Relaxed crystal structures

Na2LiBi (P63/mmc), relaxed in r2SCAN+rVV10:
{"group": "P6_3/mmc", "cell": {"a": 5.052, "c": 9.713}, "sites": [["Na", "4f", "1/3", "2/3", 0.5861], ["Li", "2b", 0, 0, 0.25], ["Bi", "2c", "1/3", "2/3", 0.25]]}

Na3Bi (P63/mmc), relaxed in r2SCAN+rVV10:
{"group": "P6_3/mmc", "cell": {"a": 5.397, "c": 9.599}, "sites": [["Na", "4f", "1/3", "2/3", 0.5831], ["Na", "2b", 0, 0, 0.25], ["Bi", "2c", "1/3", "2/3", 0.25]]}

Na3Bi (P63/mmc), relaxed in r2SCAN+rVV10:
{"group": "P6_3/mmc", "cell": {"a": 5.379, "c": 8.924}, "sites": [["Na", "4f", "1/3", "2/3", 0.5971], ["Na", "2a", 0, 0, 0], ["Bi", "2c", "1/3", "2/3", 0.25]]}

Na3Bi (P63/mmc), relaxed in r2SCAN+rVV10:
{"group": "P6_3/mmc", "cell": {"a": 6.92, "c": 5.582}, "sites": [["Na", "6h", 0.8174, 0.6348, 0.25], ["Bi", "2c", "1/3", "2/3", 0.25]]}
